Relaxed structures from a DFT study of CHCHCHCHCHO adsorbed on Cu(111)

They can include metastable forms and reference structures, such as a clean host or a free molecule. Learned potentials proposed many of the starting structures, and made any amorphous part.

A slab (C5Cu64H5O), relaxed in rev-vdW-DF2 with the first 32 atoms held:
75
Lattice="10.2041 0 0 -5.102 8.837 0 0 0 22.5" pbc="T T F"
Cu 1.276 0.736 6
Cu 3.826 0.736 6
Cu 6.378 0.736 6
Cu 8.929 0.736 6
Cu 0 2.946 6
Cu 2.551 2.946 6
Cu 5.102 2.946 6
Cu 7.653 2.946 6
Cu -1.276 5.155 6
Cu 1.275 5.155 6
Cu 3.826 5.155 6
Cu 6.378 5.155 6
Cu -2.551 7.364 6
Cu 0 7.364 6
Cu 2.551 7.364 6
Cu 5.102 7.364 6
Cu 0 0 8.083
Cu 2.551 0 8.083
Cu 5.102 0 8.083
Cu 7.653 0 8.083
Cu -1.276 2.209 8.083
Cu 1.275 2.209 8.083
Cu 3.826 2.209 8.083
Cu 6.378 2.209 8.083
Cu -2.551 4.418 8.083
Cu 0 4.418 8.083
Cu 2.551 4.418 8.083
Cu 5.102 4.418 8.083
Cu -3.827 6.628 8.083
Cu -1.276 6.628 8.083
Cu 1.276 6.628 8.083
Cu 3.826 6.628 8.083
Cu -0.036 1.482 10.129
Cu 2.516 1.484 10.14
Cu 1.242 3.702 10.123
Cu -0.042 5.905 10.144
Cu 2.519 5.915 10.127
Cu 5.084 5.906 10.136
Cu 3.794 8.121 10.135
Cu 5.074 1.499 10.17
Cu 7.626 1.512 10.161
Cu -1.327 3.715 10.195
Cu 3.809 3.693 10.165
Cu 6.348 3.672 10.206
Cu -2.569 5.912 10.165
Cu -3.829 8.097 10.186
Cu -1.311 8.109 10.162
Cu 1.228 8.114 10.152
Cu 6.355 0.735 12.175
Cu 8.901 0.742 12.196
Cu 1.221 0.759 12.209
Cu 3.755 0.77 12.169
Cu 0.002 2.939 12.166
Cu 2.475 2.965 12.192
Cu 1.269 5.166 12.171
Cu 3.767 5.204 12.186
Cu 6.301 5.188 12.156
Cu -0.028 7.393 12.229
Cu 2.511 7.384 12.197
Cu 5.043 7.39 12.208
Cu 7.65 2.929 12.325
Cu 4.978 2.965 12.281
Cu -1.254 5.177 12.253
Cu -2.626 7.424 12.372
C -1.502 6.687 13.813
H 6.481 4.98 14.116
C 7.486 4.509 14.175
O 5.16 2.755 14.282
H -0.722 7.295 14.314
C -1.611 5.402 14.379
C 7.511 3.123 14.518
C 6.331 2.337 14.589
H 8.435 2.684 14.906
H 6.438 1.304 14.98
H -0.824 5.044 15.059

A slab (C5Cu64H5O), relaxed in rev-vdW-DF2 with the first 32 atoms held:
75
Lattice="10.2041 0 0 -5.102 8.837 0 0 0 22.5" pbc="T T F"
Cu 1.276 0.736 6
Cu 3.826 0.736 6
Cu 6.378 0.736 6
Cu 8.929 0.736 6
Cu 0 2.946 6
Cu 2.551 2.946 6
Cu 5.102 2.946 6
Cu 7.653 2.946 6
Cu -1.276 5.155 6
Cu 1.275 5.155 6
Cu 3.826 5.155 6
Cu 6.378 5.155 6
Cu -2.551 7.364 6
Cu 0 7.364 6
Cu 2.551 7.364 6
Cu 5.102 7.364 6
Cu 0 0 8.083
Cu 2.551 0 8.083
Cu 5.102 0 8.083
Cu 7.653 0 8.083
Cu -1.276 2.209 8.083
Cu 1.275 2.209 8.083
Cu 3.826 2.209 8.083
Cu 6.378 2.209 8.083
Cu -2.551 4.418 8.083
Cu 0 4.418 8.083
Cu 2.551 4.418 8.083
Cu 5.102 4.418 8.083
Cu -3.827 6.628 8.083
Cu -1.276 6.628 8.083
Cu 1.276 6.628 8.083
Cu 3.826 6.628 8.083
Cu 7.618 1.489 10.133
Cu -1.295 3.704 10.134
Cu 6.357 3.693 10.124
Cu -2.599 5.901 10.149
Cu -0.029 5.915 10.13
Cu 1.238 8.111 10.127
Cu 3.794 8.112 10.137
Cu -0.017 1.479 10.169
Cu 2.511 1.491 10.206
Cu 5.06 1.511 10.187
Cu 1.267 3.691 10.151
Cu 3.813 3.688 10.188
Cu 2.547 5.884 10.181
Cu 5.064 5.891 10.154
Cu -3.855 8.134 10.16
Cu -1.306 8.149 10.155
Cu 6.368 0.726 12.181
Cu 8.856 0.74 12.198
Cu 7.683 2.948 12.184
Cu -0.049 2.983 12.185
Cu 2.483 2.991 12.238
Cu -1.314 5.181 12.193
Cu 1.2 5.195 12.192
Cu 6.346 5.187 12.223
Cu -2.577 7.36 12.158
Cu -0.045 7.388 12.2
Cu 2.486 7.389 12.201
Cu 5.029 7.376 12.163
Cu 1.148 0.73 12.289
Cu 3.802 0.772 12.28
Cu 5.221 2.952 12.268
Cu 3.754 5.204 12.325
C 5.068 4.305 13.739
O 1.435 0.565 14.284
C 3.505 1.768 14.3
C 2.933 3.102 14.31
H 5.78 4.971 14.27
C 3.805 4.252 14.371
C 2.708 0.6 14.458
H 4.566 1.685 14.562
H 1.942 3.194 14.768
H -1.886 8.533 14.853
H 3.513 5.038 15.084

A slab (C5Cu64H5O), relaxed in rev-vdW-DF2 with the first 32 atoms held:
75
Lattice="10.2041 0 0 -5.102 8.837 0 0 0 22.5" pbc="T T F"
Cu 1.276 0.736 6
Cu 3.826 0.736 6
Cu 6.378 0.736 6
Cu 8.929 0.736 6
Cu 0 2.946 6
Cu 2.551 2.946 6
Cu 5.102 2.946 6
Cu 7.653 2.946 6
Cu -1.276 5.155 6
Cu 1.275 5.155 6
Cu 3.826 5.155 6
Cu 6.378 5.155 6
Cu -2.551 7.364 6
Cu 0 7.364 6
Cu 2.551 7.364 6
Cu 5.102 7.364 6
Cu 0 0 8.083
Cu 2.551 0 8.083
Cu 5.102 0 8.083
Cu 7.653 0 8.083
Cu -1.276 2.209 8.083
Cu 1.275 2.209 8.083
Cu 3.826 2.209 8.083
Cu 6.378 2.209 8.083
Cu -2.551 4.418 8.083
Cu 0 4.418 8.083
Cu 2.551 4.418 8.083
Cu 5.102 4.418 8.083
Cu -3.827 6.628 8.083
Cu -1.276 6.628 8.083
Cu 1.276 6.628 8.083
Cu 3.826 6.628 8.083
Cu -0.022 1.489 10.143
Cu 1.26 3.704 10.139
Cu -2.587 5.907 10.137
Cu -0.012 5.897 10.148
Cu 2.537 5.898 10.147
Cu -3.848 8.112 10.13
Cu -1.305 8.119 10.13
Cu 1.244 8.121 10.133
Cu 3.803 8.119 10.139
Cu 2.515 1.517 10.177
Cu 5.068 1.507 10.151
Cu 7.621 1.501 10.172
Cu -1.317 3.696 10.159
Cu 3.799 3.694 10.193
Cu 6.352 3.679 10.187
Cu 5.053 5.894 10.167
Cu 1.232 0.731 12.205
Cu 3.767 0.729 12.18
Cu 6.317 0.722 12.196
Cu 8.919 0.732 12.198
Cu -0.037 2.944 12.161
Cu 5.077 2.945 12.238
Cu -1.305 5.198 12.187
Cu 1.228 5.195 12.22
Cu 6.352 5.2 12.185
Cu -2.589 7.384 12.204
Cu -0.051 7.382 12.196
Cu 2.511 7.421 12.173
Cu 5.076 7.405 12.193
Cu 2.443 2.922 12.32
Cu 7.696 2.985 12.284
Cu 3.78 5.239 12.272
C 2.564 4.255 13.77
O 7.481 2.387 14.241
C 5.093 2.474 14.34
C 5.023 3.9 14.289
H 1.699 4.753 14.258
C 6.357 1.807 14.444
C 3.781 4.636 14.366
H 4.192 1.903 14.579
H 5.938 4.432 14.576
H 6.354 0.767 14.832
H 3.804 5.51 15.034

A slab (C5Cu64H5O), relaxed in rev-vdW-DF2 with the first 32 atoms held:
75
Lattice="10.2041 0 0 -5.102 8.837 0 0 0 22.5" pbc="T T F"
Cu 1.276 0.736 6
Cu 3.826 0.736 6
Cu 6.378 0.736 6
Cu 8.929 0.736 6
Cu 0 2.946 6
Cu 2.551 2.946 6
Cu 5.102 2.946 6
Cu 7.653 2.946 6
Cu -1.276 5.155 6
Cu 1.275 5.155 6
Cu 3.826 5.155 6
Cu 6.378 5.155 6
Cu -2.551 7.364 6
Cu 0 7.364 6
Cu 2.551 7.364 6
Cu 5.102 7.364 6
Cu 0 0 8.083
Cu 2.551 0 8.083
Cu 5.102 0 8.083
Cu 7.653 0 8.083
Cu -1.276 2.209 8.083
Cu 1.275 2.209 8.083
Cu 3.826 2.209 8.083
Cu 6.378 2.209 8.083
Cu -2.551 4.418 8.083
Cu 0 4.418 8.083
Cu 2.551 4.418 8.083
Cu 5.102 4.418 8.083
Cu -3.827 6.628 8.083
Cu -1.276 6.628 8.083
Cu 1.276 6.628 8.083
Cu 3.826 6.628 8.083
Cu -0.033 1.486 10.128
Cu 7.622 1.484 10.129
Cu -1.309 3.716 10.147
Cu 6.354 3.697 10.129
Cu -2.58 5.913 10.146
Cu -0.041 5.921 10.141
Cu 2.522 5.911 10.134
Cu 5.074 5.911 10.135
Cu 3.797 8.125 10.133
Cu 2.532 1.494 10.188
Cu 5.062 1.478 10.154
Cu 1.252 3.682 10.152
Cu 3.78 3.692 10.165
Cu -3.831 8.094 10.171
Cu -1.315 8.119 10.216
Cu 1.215 8.1 10.177
Cu 1.197 0.744 12.162
Cu 3.808 0.802 12.247
Cu 6.371 0.765 12.18
Cu 8.885 0.761 12.208
Cu -0.065 2.955 12.184
Cu 5.094 2.998 12.168
Cu 7.61 2.958 12.185
Cu -1.316 5.15 12.206
Cu 1.249 5.184 12.156
Cu 3.787 5.209 12.193
Cu 6.296 5.158 12.173
Cu 2.534 7.389 12.192
Cu 5.038 7.386 12.204
Cu 2.47 3.024 12.295
Cu -2.66 7.342 12.334
Cu 0.003 7.354 12.312
C -1.478 6.673 13.773
H -1.513 5.645 14.202
H 2.445 0.419 14.435
C 3.438 0.873 14.351
O 2.53 3.087 14.434
C 4.589 0.057 14.474
C 3.519 2.304 14.486
C -0.527 7.464 14.453
H 4.537 2.724 14.684
H 5.521 0.543 14.79
H 0.231 6.975 15.081

A slab (C5Cu64H5O), relaxed in rev-vdW-DF2 with the first 32 atoms held:
75
Lattice="10.2041 0 0 -5.102 8.837 0 0 0 22.5" pbc="T T F"
Cu 1.276 0.736 6
Cu 3.826 0.736 6
Cu 6.378 0.736 6
Cu 8.929 0.736 6
Cu 0 2.946 6
Cu 2.551 2.946 6
Cu 5.102 2.946 6
Cu 7.653 2.946 6
Cu -1.276 5.155 6
Cu 1.275 5.155 6
Cu 3.826 5.155 6
Cu 6.378 5.155 6
Cu -2.551 7.364 6
Cu 0 7.364 6
Cu 2.551 7.364 6
Cu 5.102 7.364 6
Cu 0 0 8.083
Cu 2.551 0 8.083
Cu 5.102 0 8.083
Cu 7.653 0 8.083
Cu -1.276 2.209 8.083
Cu 1.275 2.209 8.083
Cu 3.826 2.209 8.083
Cu 6.378 2.209 8.083
Cu -2.551 4.418 8.083
Cu 0 4.418 8.083
Cu 2.551 4.418 8.083
Cu 5.102 4.418 8.083
Cu -3.827 6.628 8.083
Cu -1.276 6.628 8.083
Cu 1.276 6.628 8.083
Cu 3.826 6.628 8.083
Cu 5.056 1.476 10.136
Cu 7.628 1.49 10.135
Cu -1.302 3.695 10.138
Cu 6.356 3.687 10.126
Cu 5.075 5.899 10.142
Cu -1.332 8.116 10.144
Cu 3.786 8.106 10.147
Cu 0.002 1.478 10.174
Cu 2.507 1.492 10.154
Cu 1.252 3.715 10.174
Cu 3.804 3.707 10.158
Cu -2.58 5.942 10.167
Cu -0.007 5.901 10.157
Cu 2.545 5.898 10.209
Cu -3.855 8.133 10.162
Cu 1.259 8.105 10.153
Cu 5.041 7.374 12.129
Cu 3.795 0.765 12.19
Cu 6.332 0.767 12.189
Cu 8.882 0.787 12.167
Cu 5.088 2.921 12.188
Cu -0.035 2.987 12.212
Cu 2.523 2.986 12.184
Cu 7.634 2.952 12.211
Cu 6.393 5.111 12.151
Cu -1.306 5.169 12.195
Cu -0.084 7.402 12.159
Cu 3.894 5.09 12.282
Cu 1.221 5.189 12.287
Cu -2.605 7.376 12.323
Cu 2.472 7.431 12.256
Cu 1.235 0.823 12.368
C -3.119 8.694 13.908
O 2.239 6.286 13.973
C 5.089 7.18 14.225
H 4.37 8.012 14.222
C 3.21 5.508 14.415
C -3.736 7.553 14.446
H 2.886 0.173 14.453
C 4.562 5.878 14.516
H 2.91 4.53 14.824
H 5.241 5.112 14.903
H -3.175 6.923 15.157
